Relaxed structures from a DFT study of these cases:
- the reaction O-[C4H12NSi]* + HfCl4 → O-HfCl3* + [C4H12NSi]Cl at a full inhibitor layer of bis(dimethylamino)dimethylsilane (bound by SiMe2(NMe2)2 + H* → SiC4H12N* + C2H7N; 0.7 per nm²) on methylated amorphous SiO2 (a model of SiOCH), with 2.8 Si-CH3 and 1.4 OH per nm²
- the reaction O-H* + HfCl4 → O-HfCl3* + HCl at a full inhibitor layer of bis(dimethylamino)dimethylsilane (bound by SiMe2(NMe2)2 + H* → SiC4H12N* + C2H7N; 0.7 per nm²) on methylated amorphous SiO2 (a model of SiOCH), with 2.8 Si-CH3 and 1.4 OH per nm²
- HfCl4 adsorbed on a full inhibitor layer of bis(dimethylamino)dimethylsilane (bound by SiMe2(NMe2)2 + H* → SiC4H12N* + C2H7N; 0.7 per nm²) on methylated amorphous SiO2 (a model of SiOCH), with 2.8 Si-CH3 and 1.4 OH per nm²

They can include metastable forms and reference structures, such as a clean host or a free molecule. Learned potentials proposed many of the starting structures, and made any amorphous part.

A slab (C8Cl4H31HfNO56Si30), relaxed in r2SCAN+rVV10 with the first 34 atoms held:
131
Lattice="12.0481 0 0 -0.1842 12.0409 0 0 0 27.5" pbc="T T F"
H 6.495 8.504 6
H 1.397 2.37 6.221
H 5.891 4.253 6.189
H 11.44 11.547 6.235
O 0.269 11.591 6.618
O 0.771 2.226 6.933
O 8.161 3.645 7.092
H 10.633 4.226 7.212
Si 6.606 3.958 7.436
Si 6.571 8.685 7.449
Si 0.771 0.764 7.654
O 7.192 10.182 7.743
H 2.94 4.14 7.884
Si 9.444 3.98 8.027
O 5.941 2.668 8.148
O 7.549 7.546 8.092
O 5.076 8.57 8.086
O 2.237 0.405 8.21
O 6.488 5.182 8.481
O 9.145 0.083 8.704
O 11.695 0.874 8.784
O 9.067 5.368 8.81
O 3.884 10.753 8.875
O 9.703 2.679 8.951
Si 7.654 6.183 8.968
Si 7.948 10.878 9
Si 3.326 0.06 9.347
Si 10.2 1.178 9.301
Si 4.285 9.267 9.312
O 8.806 9.659 9.647
O 2.968 8.441 9.835
O 6.863 11.426 10.101
O 5.329 9.28 10.562
O 2.308 11.819 10.685
Si 3.016 4.296 9.33
O 3.012 5.891 9.466
O 4.473 1.164 9.662
Si 5.366 2.515 9.668
O 4.385 3.746 9.99
O 1.805 3.589 10.148
O 7.304 6.464 10.516
Si 2.851 7.022 10.577
O 6.538 2.629 10.804
O 10.327 1.09 10.903
Si 9.202 9.484 11.215
O 1.41 6.785 11.287
O 11.729 3.267 11.54
O 10.678 10.029 11.5
O 4.137 7.031 11.58
Si 1.302 3.309 11.664
O 9.019 7.969 11.716
Si 7.093 11.47 11.714
Si 10.468 2.339 11.924
O 9.039 3.16 11.868
Si 7.673 7.095 11.949
Si 4.969 8.4 11.918
Si 7.577 2.415 12.032
Si 2.004 0.286 12.136
O 7.935 0.85 12.056
O 8.173 10.352 12.098
O 1.959 1.921 12.217
O 0.32 11.812 12.347
O 6.409 7.966 12.518
O 1.705 4.565 12.639
O 5.863 11.274 12.744
Si 1.175 6.111 12.751
Si 11.426 10.601 12.813
O 3.982 9.246 12.872
O 8.002 5.969 13.035
O 0.237 9.336 13.335
O 2.744 11.61 13.254
O 10.761 1.825 13.411
O 11.72 6.103 13.366
O 7.062 2.762 13.53
H 9.203 3.888 13.719
O 1.946 7.17 13.73
O 10.403 11.251 13.907
Si 3.35 10.276 13.958
Si 1.139 8.46 14.358
Si 5.959 11.257 14.409
Si 10.316 0.718 14.504
O 9.163 4.272 14.606
Si 8.522 5.774 14.565
H 7.045 9.123 14.712
H 8.269 10.388 14.747
O 8.758 1.01 14.813
O 6.208 0.738 14.932
Si 7.368 1.871 14.901
Si 11.319 6.441 14.945
O 9.736 6.805 14.943
O 2.269 9.484 14.879
O 4.525 10.722 14.948
C 7.259 10.136 15.06
O 0.107 7.792 15.416
H 6.282 5.462 15.457
H 3.126 1.17 15.649
H 1.569 2.011 15.605
H 11.335 4.113 15.709
Cl 3.59 4.802 15.728
C 7.146 6.064 15.743
H 6.862 7.118 15.704
O 11.178 0.948 15.823
H 0.812 4.932 16.087
C 11.776 5.048 16.054
C 2.24 1.426 16.241
H 7.211 10.138 16.152
C 7.231 2.778 16.487
H 6.313 3.366 16.525
N 1.575 0.218 16.707
H 8.081 3.422 16.693
H 7.428 5.827 16.769
H 11.343 9.95 16.789
H 3.191 11.221 16.994
Si 11.958 0.332 17.136
H 2.573 2.072 17.071
H 11.433 5.238 17.074
Cl 4.497 8.226 17.164
H 7.162 2.023 17.275
C 2.268 11.442 17.534
Hf 3.884 6.063 17.64
C 11.097 10.694 17.55
H 10.006 10.751 17.618
H 1.791 10.491 17.773
H 12.003 2.551 18.214
C 11.642 1.56 18.502
H 11.461 10.325 18.511
H 2.545 11.939 18.479
H 10.576 1.65 18.724
Cl 1.891 6.139 18.785
Cl 5.439 5.06 19.014
H 0.105 1.274 19.425

A slab (C8Cl4H31HfNO56Si30), relaxed in r2SCAN+rVV10 with the first 34 atoms held:
131
Lattice="12.0481 0 0 -0.1842 12.0409 0 0 0 27.5" pbc="T T F"
H 6.495 8.504 6
H 1.397 2.37 6.221
H 5.891 4.253 6.189
H 11.44 11.547 6.235
O 0.269 11.591 6.618
O 0.771 2.226 6.933
O 8.161 3.645 7.092
H 10.633 4.226 7.212
Si 6.606 3.958 7.436
Si 6.571 8.685 7.449
Si 0.771 0.764 7.654
O 7.192 10.182 7.743
H 2.94 4.14 7.884
Si 9.444 3.98 8.027
O 5.941 2.668 8.148
O 7.549 7.546 8.092
O 5.076 8.57 8.086
O 2.237 0.405 8.21
O 6.488 5.182 8.481
O 9.145 0.083 8.704
O 11.695 0.874 8.784
O 9.067 5.368 8.81
O 3.884 10.753 8.875
O 9.703 2.679 8.951
Si 7.654 6.183 8.968
Si 7.948 10.878 9
Si 3.326 0.06 9.347
Si 10.2 1.178 9.301
Si 4.285 9.267 9.312
O 8.806 9.659 9.647
O 2.968 8.441 9.835
O 6.863 11.426 10.101
O 5.329 9.28 10.562
O 2.308 11.819 10.685
Si 3.018 4.296 9.33
O 3.015 5.891 9.467
O 4.473 1.164 9.662
Si 5.367 2.514 9.669
O 4.387 3.746 9.99
O 1.807 3.59 10.148
O 7.303 6.462 10.516
Si 2.852 7.022 10.578
O 6.537 2.625 10.808
O 10.329 1.09 10.903
Si 9.202 9.481 11.214
O 1.411 6.785 11.288
O 11.729 3.268 11.537
O 10.679 10.025 11.493
O 4.137 7.033 11.582
Si 1.301 3.31 11.664
O 9.019 7.966 11.715
Si 7.094 11.469 11.715
Si 10.469 2.339 11.922
O 9.04 3.16 11.865
Si 7.673 7.093 11.949
Si 4.969 8.402 11.919
Si 7.58 2.411 12.034
Si 2.002 0.287 12.135
O 7.941 0.847 12.058
O 8.172 10.348 12.097
O 1.958 1.921 12.217
O 0.318 11.812 12.344
O 6.41 7.966 12.517
O 1.705 4.566 12.639
O 5.865 11.277 12.746
Si 1.175 6.112 12.752
Si 11.426 10.598 12.806
O 3.985 9.249 12.875
O 8.001 5.968 13.035
O 0.24 9.335 13.328
O 2.742 11.612 13.255
O 10.763 1.824 13.408
O 11.719 6.108 13.364
O 7.073 2.756 13.536
H 9.203 3.89 13.719
O 1.947 7.169 13.731
O 10.393 11.245 13.894
Si 3.351 10.279 13.959
Si 1.14 8.462 14.356
Si 5.962 11.255 14.411
Si 10.33 0.714 14.501
O 9.169 4.275 14.605
Si 8.524 5.776 14.565
H 7.047 9.116 14.699
H 8.269 10.381 14.74
O 8.776 1.009 14.831
O 6.224 0.733 14.94
Si 7.383 1.867 14.908
Si 11.319 6.446 14.943
O 9.735 6.808 14.942
O 2.269 9.486 14.877
O 4.524 10.729 14.949
C 7.26 10.126 15.054
O 0.106 7.798 15.413
H 6.285 5.46 15.46
H 3.166 1.139 15.692
H 1.622 2.003 15.664
H 11.335 4.121 15.718
C 7.148 6.063 15.744
H 6.862 7.116 15.706
O 11.226 0.934 15.8
Cl 3.609 4.749 15.751
H 0.818 4.937 16.076
C 11.781 5.056 16.054
H 7.216 10.121 16.146
C 2.286 1.402 16.291
C 7.24 2.78 16.492
H 6.323 3.369 16.525
N 1.605 0.202 16.75
H 8.09 3.425 16.696
H 11.357 9.939 16.745
H 7.433 5.827 16.77
H 3.201 11.172 17.038
Si 11.976 0.314 17.129
H 2.634 2.035 17.125
H 11.451 5.253 17.076
Cl 4.471 8.2 17.134
H 7.17 2.03 17.284
C 11.102 10.674 17.513
Hf 3.897 6.035 17.646
H 10.011 10.735 17.564
C 2.28 11.408 17.575
H 1.786 10.463 17.807
H 11.999 2.524 18.225
C 11.622 1.533 18.493
H 11.45 10.289 18.474
H 2.561 11.896 18.523
H 10.549 1.628 18.68
Cl 1.912 6.084 18.804
Cl 5.479 5.081 19.025
H 0.052 1.236 19.43

A slab (C8H31NO56Si30), relaxed in r2SCAN+rVV10 with the first 34 atoms held:
126
Lattice="12.0481 0 0 -0.1842 12.0409 0 0 0 27.5" pbc="T T F"
H 6.495 8.504 6
H 1.397 2.37 6.221
H 5.891 4.253 6.189
H 11.44 11.547 6.235
O 0.269 11.591 6.618
O 0.771 2.226 6.933
O 8.161 3.645 7.092
H 10.633 4.226 7.212
Si 6.606 3.958 7.436
Si 6.571 8.685 7.449
Si 0.771 0.764 7.654
O 7.192 10.182 7.743
H 2.94 4.14 7.884
Si 9.444 3.98 8.027
O 5.941 2.668 8.148
O 7.549 7.546 8.092
O 5.076 8.57 8.086
O 2.237 0.405 8.21
O 6.488 5.182 8.481
O 9.145 0.083 8.704
O 11.695 0.874 8.784
O 9.067 5.368 8.81
O 3.884 10.753 8.875
O 9.703 2.679 8.951
Si 7.654 6.183 8.968
Si 7.948 10.878 9
Si 3.326 0.06 9.347
Si 10.2 1.178 9.301
Si 4.285 9.267 9.312
O 8.806 9.659 9.647
O 2.968 8.441 9.835
O 6.863 11.426 10.101
O 5.329 9.28 10.562
O 2.308 11.819 10.685
Si 3.015 4.3 9.33
O 3.013 5.895 9.466
O 4.473 1.164 9.662
Si 5.366 2.515 9.669
O 4.382 3.745 9.99
O 1.8 3.604 10.15
O 7.305 6.466 10.516
Si 2.85 7.023 10.58
O 6.535 2.63 10.808
O 10.324 1.088 10.903
Si 9.206 9.484 11.213
O 1.41 6.787 11.292
O 11.727 3.261 11.54
O 10.683 10.031 11.486
O 4.137 7.031 11.582
Si 1.298 3.315 11.665
O 9.018 7.97 11.72
Si 7.095 11.467 11.713
Si 10.466 2.334 11.927
O 9.039 3.157 11.873
Si 4.966 8.403 11.918
Si 7.576 2.413 12.036
Si 7.672 7.095 11.951
Si 2.01 0.293 12.135
O 7.933 0.849 12.057
O 8.181 10.355 12.096
O 1.97 1.929 12.207
O 0.32 11.832 12.34
O 6.407 7.969 12.518
O 1.686 4.569 12.65
O 5.866 11.264 12.741
Si 1.16 6.117 12.756
Si 11.437 10.607 12.793
O 3.969 9.248 12.864
O 7.998 5.966 13.034
O 0.275 9.353 13.291
O 2.752 11.62 13.257
O 10.763 1.819 13.415
O 11.7 6.122 13.362
O 7.064 2.754 13.537
H 9.21 3.891 13.74
O 1.933 7.167 13.743
O 10.408 11.242 13.894
Si 3.352 10.28 13.958
Si 1.139 8.476 14.347
Si 5.971 11.239 14.405
Si 10.321 0.704 14.504
O 9.164 4.281 14.624
Si 8.499 5.775 14.573
H 7.074 9.112 14.707
H 8.287 10.384 14.718
O 8.765 0.999 14.816
O 6.215 0.721 14.931
Si 7.373 1.856 14.903
Si 11.297 6.482 14.938
O 2.266 9.496 14.885
O 4.542 10.693 14.944
H 2.935 1.888 15.017
O 9.708 6.813 14.952
C 7.284 10.128 15.046
H 1.227 2.343 15.073
H 6.231 5.467 15.434
O 0.064 7.851 15.384
C 2.077 2.031 15.682
C 7.1 6.054 15.729
H 6.817 7.108 15.704
O 11.177 0.92 15.828
H 11.387 4.175 15.788
H 0.856 5.05 16.083
C 11.814 5.134 16.078
H 7.254 10.137 16.139
N 1.778 0.792 16.382
H 2.325 2.856 16.371
C 7.234 2.761 16.492
H 6.322 3.356 16.536
H 3.805 0.287 16.569
H 8.09 3.398 16.693
H 7.359 5.805 16.759
H 0.041 10.139 16.797
Si 0.194 0.567 17.029
H 11.499 5.362 17.099
C 2.907 0.349 17.188
H 7.167 2.004 17.278
C 11.827 10.852 17.579
H 2.536 11.396 17.596
H 10.777 10.689 17.837
H 3.127 1.034 18.024
H 11.975 2.79 18.07
C 11.851 1.758 18.406
H 0.371 10.613 18.465
H 10.822 1.645 18.757
H 0.465 1.605 19.261

A slab (C8H31NO56Si30), relaxed in r2SCAN+rVV10 with the first 34 atoms held:
126
Lattice="12.0481 0 0 -0.1842 12.0409 0 0 0 27.5" pbc="T T F"
H 6.495 8.504 6
H 1.397 2.37 6.221
H 5.891 4.253 6.189
H 11.44 11.547 6.235
O 0.269 11.591 6.618
O 0.771 2.226 6.933
O 8.161 3.645 7.092
H 10.633 4.226 7.212
Si 6.606 3.958 7.436
Si 6.571 8.685 7.449
Si 0.771 0.764 7.654
O 7.192 10.182 7.743
H 2.94 4.14 7.884
Si 9.444 3.98 8.027
O 5.941 2.668 8.148
O 7.549 7.546 8.092
O 5.076 8.57 8.086
O 2.237 0.405 8.21
O 6.488 5.182 8.481
O 9.145 0.083 8.704
O 11.695 0.874 8.784
O 9.067 5.368 8.81
O 3.884 10.753 8.875
O 9.703 2.679 8.951
Si 7.654 6.183 8.968
Si 7.948 10.878 9
Si 3.326 0.06 9.347
Si 10.2 1.178 9.301
Si 4.285 9.267 9.312
O 8.806 9.659 9.647
O 2.968 8.441 9.835
O 6.863 11.426 10.101
O 5.329 9.28 10.562
O 2.308 11.819 10.685
Si 3.015 4.298 9.33
O 3.008 5.892 9.468
O 4.472 1.165 9.662
Si 5.365 2.515 9.668
O 4.384 3.747 9.989
O 1.804 3.593 10.149
O 7.307 6.461 10.517
Si 2.848 7.023 10.579
O 6.533 2.63 10.808
O 10.323 1.088 10.903
Si 9.202 9.484 11.215
O 1.405 6.791 11.288
O 11.726 3.262 11.533
O 10.678 10.029 11.494
O 4.134 7.031 11.582
Si 1.298 3.311 11.664
O 9.018 7.969 11.718
Si 7.093 11.47 11.714
Si 10.464 2.339 11.92
O 9.037 3.161 11.864
Si 4.969 8.399 11.917
Si 7.577 2.415 12.033
Si 7.676 7.092 11.952
Si 2.004 0.29 12.134
O 7.934 0.851 12.057
O 8.174 10.353 12.098
O 1.963 1.925 12.217
O 0.314 11.829 12.336
O 6.409 7.963 12.517
O 1.685 4.57 12.642
O 5.863 11.274 12.743
Si 1.156 6.117 12.75
Si 11.432 10.607 12.801
O 3.981 9.247 12.869
O 8.007 5.967 13.037
O 0.267 9.354 13.31
O 2.737 11.608 13.257
O 10.756 1.828 13.409
O 11.696 6.12 13.357
O 7.068 2.76 13.535
H 9.215 3.887 13.742
O 1.929 7.164 13.738
O 10.405 11.249 13.899
Si 3.35 10.274 13.958
Si 1.138 8.469 14.354
Si 5.961 11.253 14.407
Si 10.32 0.716 14.498
O 9.165 4.274 14.626
Si 8.503 5.769 14.578
H 7.065 9.124 14.694
H 8.275 10.398 14.738
O 8.763 1.003 14.816
O 6.212 0.734 14.933
Si 7.374 1.865 14.904
Si 11.306 6.464 14.94
O 2.276 9.479 14.885
O 4.528 10.716 14.947
O 9.717 6.798 14.967
C 7.268 10.135 15.05
H 6.23 5.466 15.432
O 0.07 7.834 15.393
H 1.573 1.949 15.507
H 3.132 1.119 15.603
H 11.43 4.141 15.743
C 7.101 6.052 15.729
H 6.821 7.107 15.7
O 11.194 0.947 15.81
H 0.882 5.036 16.062
C 11.839 5.101 16.056
H 7.223 10.128 16.142
C 2.246 1.408 16.177
C 7.245 2.768 16.495
H 6.336 3.368 16.545
N 1.585 0.226 16.711
H 8.105 3.4 16.695
H 7.355 5.805 16.76
H 11.357 9.949 16.769
H 2.576 2.102 16.967
H 3.189 11.211 17.014
Si 11.966 0.331 17.127
H 11.517 5.298 17.081
H 7.177 2.008 17.279
C 11.104 10.691 17.53
H 10.013 10.748 17.587
C 2.285 11.486 17.562
H 1.795 10.562 17.873
H 12.001 2.536 18.231
C 11.625 1.545 18.498
H 11.457 10.32 18.494
H 2.596 12.034 18.466
H 10.554 1.64 18.693
H 0.061 1.244 19.43

A slab (C8Cl4H31HfNO56Si30), relaxed in r2SCAN+rVV10 with the first 34 atoms held:
131
Lattice="12.0481 0 0 -0.1842 12.0409 0 0 0 27.5" pbc="T T F"
H 6.495 8.504 6
H 1.397 2.37 6.221
H 5.891 4.253 6.189
H 11.44 11.547 6.235
O 0.269 11.591 6.618
O 0.771 2.226 6.933
O 8.161 3.645 7.092
H 10.633 4.226 7.212
Si 6.606 3.958 7.436
Si 6.571 8.685 7.449
Si 0.771 0.764 7.654
O 7.192 10.182 7.743
H 2.94 4.14 7.884
Si 9.444 3.98 8.027
O 5.941 2.668 8.148
O 7.549 7.546 8.092
O 5.076 8.57 8.086
O 2.237 0.405 8.21
O 6.488 5.182 8.481
O 9.145 0.083 8.704
O 11.695 0.874 8.784
O 9.067 5.368 8.81
O 3.884 10.753 8.875
O 9.703 2.679 8.951
Si 7.654 6.183 8.968
Si 7.948 10.878 9
Si 3.326 0.06 9.347
Si 10.2 1.178 9.301
Si 4.285 9.267 9.312
O 8.806 9.659 9.647
O 2.968 8.441 9.835
O 6.863 11.426 10.101
O 5.329 9.28 10.562
O 2.308 11.819 10.685
Si 3.023 4.287 9.321
O 3.037 5.883 9.451
O 4.474 1.162 9.663
Si 5.362 2.515 9.66
O 4.386 3.744 9.993
O 1.814 3.545 10.107
O 7.323 6.368 10.552
Si 2.863 7.015 10.556
O 6.544 2.651 10.77
O 10.347 1.098 10.903
O 1.404 6.765 11.225
Si 9.185 9.479 11.211
O 11.758 3.275 11.53
O 10.662 9.992 11.531
Si 1.328 3.282 11.632
O 4.13 7.041 11.578
O 9.005 7.947 11.634
O 9.065 3.199 11.734
Si 7.091 11.499 11.726
Si 10.471 2.378 11.898
Si 4.981 8.395 11.928
O 7.932 0.891 12.032
Si 7.627 2.469 11.956
Si 7.693 7.053 11.965
Si 1.967 0.259 12.124
O 8.157 10.356 12.099
O 1.949 1.89 12.213
O 0.282 11.787 12.325
O 6.424 7.939 12.501
O 1.794 4.542 12.568
Si 1.21 6.065 12.675
Si 11.4 10.588 12.838
O 5.888 11.334 12.803
O 4.045 9.246 12.93
O 8.109 6.084 13.2
O 2.667 11.54 13.234
O 11.76 5.963 13.292
O 10.723 1.872 13.401
O 0.174 9.32 13.423
O 7.128 2.892 13.45
O 1.937 7.143 13.663
H 5.769 4.285 13.949
O 10.375 11.278 13.903
H 10.141 8.381 13.96
H 8.521 9.051 14.019
Si 3.307 10.248 13.976
Si 1.101 8.372 14.367
Si 10.267 0.747 14.468
Cl 4.793 4.974 14.454
C 9.21 8.387 14.523
Si 5.845 11.444 14.466
Si 8.66 6.647 14.648
O 8.69 1.003 14.724
Si 7.381 1.976 14.817
O 6.108 0.97 14.884
Si 11.56 6.056 14.938
O 2.241 9.405 14.877
O 4.407 10.879 14.955
O 9.97 5.832 15.183
H 1.488 1.827 15.333
H 6.842 9.387 15.271
H 8.085 10.655 15.257
O 0.085 7.567 15.367
C 7.037 10.448 15.433
H 9.427 8.787 15.515
H 3.063 1.068 15.584
H 0.033 3.766 15.589
H 1.497 4.765 15.616
O 11.079 0.988 15.82
C 0.429 4.752 15.845
O 7.487 6.432 15.762
C 2.13 1.353 16.078
H 8.329 3.76 16.189
C 7.494 3.061 16.276
H 6.575 3.63 16.403
H 6.808 10.665 16.481
N 1.477 0.173 16.631
Cl 4.41 7.925 16.597
H 11.281 9.92 16.6
H 2.379 2.105 16.845
H 0.317 4.893 16.922
H 3.088 11.19 17.015
Si 11.867 0.278 17.085
H 7.643 2.461 17.176
Hf 6.367 6.868 17.235
C 10.997 10.618 17.391
H 9.904 10.656 17.431
C 2.174 11.484 17.535
H 1.689 10.572 17.888
H 11.898 2.414 18.323
H 11.335 10.199 18.342
H 2.651 0.042 18.413
C 11.56 1.398 18.54
Cl 7.608 8.361 18.501
Cl 5.854 5.079 18.622
H 10.496 1.448 18.787
H 0.043 1.054 19.431

A slab (C8Cl3H30HfNO56Si30), relaxed in r2SCAN+rVV10 with the first 34 atoms held:
129
Lattice="12.0481 0 0 -0.1842 12.0409 0 0 0 27.5" pbc="T T F"
H 6.495 8.504 6
H 1.397 2.37 6.221
H 5.891 4.253 6.189
H 11.44 11.547 6.235
O 0.269 11.591 6.618
O 0.771 2.226 6.933
O 8.161 3.645 7.092
H 10.633 4.226 7.212
Si 6.606 3.958 7.436
Si 6.571 8.685 7.449
Si 0.771 0.764 7.654
O 7.192 10.182 7.743
H 2.94 4.14 7.884
Si 9.444 3.98 8.027
O 5.941 2.668 8.148
O 7.549 7.546 8.092
O 5.076 8.57 8.086
O 2.237 0.405 8.21
O 6.488 5.182 8.481
O 9.145 0.083 8.704
O 11.695 0.874 8.784
O 9.067 5.368 8.81
O 3.884 10.753 8.875
O 9.703 2.679 8.951
Si 7.654 6.183 8.968
Si 7.948 10.878 9
Si 3.326 0.06 9.347
Si 10.2 1.178 9.301
Si 4.285 9.267 9.312
O 8.806 9.659 9.647
O 2.968 8.441 9.835
O 6.863 11.426 10.101
O 5.329 9.28 10.562
O 2.308 11.819 10.685
Si 3.026 4.289 9.321
O 3.04 5.885 9.456
O 4.473 1.162 9.663
Si 5.365 2.514 9.662
O 4.388 3.745 9.991
O 1.816 3.552 10.11
O 7.319 6.381 10.545
Si 2.859 7.016 10.56
O 6.544 2.647 10.773
O 10.352 1.099 10.903
O 1.4 6.765 11.228
Si 9.189 9.485 11.209
O 11.759 3.282 11.526
O 10.668 9.999 11.525
Si 1.327 3.287 11.633
O 4.123 7.044 11.589
O 9.008 7.955 11.639
O 9.065 3.206 11.708
Si 7.096 11.504 11.727
Si 10.467 2.388 11.888
Si 4.98 8.399 11.928
O 7.934 0.896 12.035
Si 7.629 2.479 11.962
Si 7.697 7.058 11.956
Si 1.969 0.261 12.125
O 8.162 10.36 12.097
O 1.948 1.894 12.211
O 0.284 11.794 12.337
O 6.419 7.93 12.507
O 1.79 4.547 12.576
Si 1.198 6.068 12.68
Si 11.388 10.602 12.839
O 5.9 11.323 12.811
O 4.045 9.246 12.935
O 8.125 6.076 13.17
O 2.671 11.543 13.234
O 11.748 5.963 13.299
O 10.711 1.891 13.396
O 0.15 9.334 13.444
O 7.167 2.905 13.455
O 1.92 7.154 13.664
O 10.345 11.295 13.886
H 10.072 8.408 14.025
Si 3.308 10.252 13.979
H 8.433 9.035 14.057
Si 1.086 8.382 14.373
Si 10.264 0.766 14.464
Si 5.852 11.454 14.472
Si 8.624 6.624 14.639
C 9.127 8.38 14.567
O 8.698 1.036 14.763
Si 7.372 1.996 14.809
O 6.1 0.987 14.863
Si 11.537 6.063 14.942
O 2.237 9.408 14.878
O 4.413 10.879 14.956
Cl 4.395 4.667 15.058
O 9.945 5.841 15.19
H 1.528 1.872 15.267
H 8.099 10.704 15.267
O 0.067 7.574 15.37
H 6.854 9.447 15.441
H 3.117 1.147 15.528
C 7.056 10.515 15.486
H 0.007 3.774 15.603
H 1.468 4.778 15.644
H 9.316 8.769 15.568
O 7.4 6.331 15.686
O 11.124 0.995 15.793
C 0.398 4.762 15.861
C 2.183 1.43 16.02
H 8.117 3.884 16.217
C 7.448 3.029 16.323
Hf 5.688 6.011 16.442
H 11.366 9.956 16.545
H 6.854 10.836 16.514
N 1.555 0.256 16.612
H 6.444 3.36 16.593
Cl 4.605 8.042 16.591
H 2.424 2.208 16.763
H 0.272 4.905 16.937
H 3.176 11.298 17.012
Si 11.938 0.315 17.053
H 7.807 2.428 17.16
C 11.106 10.639 17.357
H 10.014 10.673 17.429
C 2.268 11.609 17.532
H 1.792 10.71 17.929
H 11.923 2.443 18.303
H 11.476 10.208 18.288
H 2.751 0.203 18.382
C 11.607 1.419 18.516
Cl 5.834 5.246 18.634
H 10.545 1.445 18.772
H 0.106 1.08 19.399

A slab (C8H31NO56Si30), relaxed in r2SCAN+rVV10 with the first 34 atoms held:
126
Lattice="12.0481 0 0 -0.1842 12.0409 0 0 0 27.5" pbc="T T F"
H 6.495 8.504 6
H 1.397 2.37 6.221
H 5.891 4.253 6.189
H 11.44 11.547 6.235
O 0.269 11.591 6.618
O 0.771 2.226 6.933
O 8.161 3.645 7.092
H 10.633 4.226 7.212
Si 6.606 3.958 7.436
Si 6.571 8.685 7.449
Si 0.771 0.764 7.654
O 7.192 10.182 7.743
H 2.94 4.14 7.884
Si 9.444 3.98 8.027
O 5.941 2.668 8.148
O 7.549 7.546 8.092
O 5.076 8.57 8.086
O 2.237 0.405 8.21
O 6.488 5.182 8.481
O 9.145 0.083 8.704
O 11.695 0.874 8.784
O 9.067 5.368 8.81
O 3.884 10.753 8.875
O 9.703 2.679 8.951
Si 7.654 6.183 8.968
Si 7.948 10.878 9
Si 3.326 0.06 9.347
Si 10.2 1.178 9.301
Si 4.285 9.267 9.312
O 8.806 9.659 9.647
O 2.968 8.441 9.835
O 6.863 11.426 10.101
O 5.329 9.28 10.562
O 2.308 11.819 10.685
Si 3.013 4.3 9.33
O 3.009 5.895 9.467
O 4.473 1.164 9.662
Si 5.365 2.516 9.669
O 4.381 3.746 9.989
O 1.799 3.603 10.149
O 7.305 6.466 10.515
Si 2.849 7.024 10.581
O 6.536 2.634 10.806
O 10.324 1.088 10.904
Si 9.205 9.484 11.214
O 1.409 6.79 11.296
O 11.727 3.26 11.543
O 10.682 10.034 11.488
O 4.137 7.03 11.581
Si 1.299 3.314 11.665
O 9.018 7.971 11.72
Si 7.094 11.468 11.713
Si 10.467 2.332 11.93
O 9.04 3.156 11.876
Si 4.966 8.402 11.918
Si 7.575 2.415 12.035
Si 7.672 7.095 11.951
Si 2.013 0.293 12.136
O 7.93 0.85 12.054
O 8.18 10.356 12.097
O 1.973 1.929 12.205
O 0.322 11.833 12.343
O 6.408 7.969 12.517
O 1.688 4.57 12.648
O 5.866 11.262 12.741
Si 1.159 6.117 12.758
Si 11.439 10.608 12.794
O 3.967 9.246 12.862
O 7.996 5.964 13.032
O 0.279 9.353 13.287
O 2.757 11.62 13.255
O 10.765 1.817 13.417
O 11.699 6.121 13.364
O 7.059 2.756 13.535
H 9.216 3.893 13.742
O 1.933 7.166 13.747
O 10.412 11.24 13.899
Si 3.353 10.279 13.958
Si 1.139 8.477 14.347
Si 5.971 11.238 14.405
Si 10.317 0.703 14.505
O 9.163 4.282 14.626
Si 8.495 5.775 14.572
H 7.081 9.115 14.702
H 8.29 10.39 14.718
O 8.757 0.996 14.801
O 6.208 0.722 14.928
Si 7.368 1.855 14.9
H 2.866 2.02 14.938
Si 11.292 6.487 14.938
O 9.702 6.816 14.946
O 2.267 9.497 14.884
O 4.545 10.686 14.944
H 1.143 2.407 15.032
C 7.288 10.13 15.045
H 6.225 5.464 15.429
O 0.059 7.856 15.381
C 2.016 2.118 15.621
C 7.095 6.05 15.728
H 6.812 7.104 15.708
O 11.154 0.921 15.842
H 11.38 4.185 15.805
H 0.848 5.063 16.095
C 11.807 5.147 16.088
H 7.257 10.136 16.138
N 1.779 0.856 16.304
H 2.245 2.941 16.319
H 3.831 0.448 16.44
C 7.238 2.754 16.493
H 6.326 3.349 16.543
H 8.095 3.39 16.695
H -0.039 10.167 16.701
H 7.351 5.795 16.757
Si 0.222 0.584 17
C 2.945 0.452 17.079
H 11.489 5.384 17.106
H 7.173 1.992 17.274
C -0.139 10.86 17.538
H 2.634 11.481 17.466
H 3.149 1.128 17.926
H 10.918 10.708 17.974
H 11.982 2.791 18.075
H 0.595 10.578 18.294
C 11.897 1.753 18.403
H 10.885 1.608 18.788
H 0.544 1.61 19.234
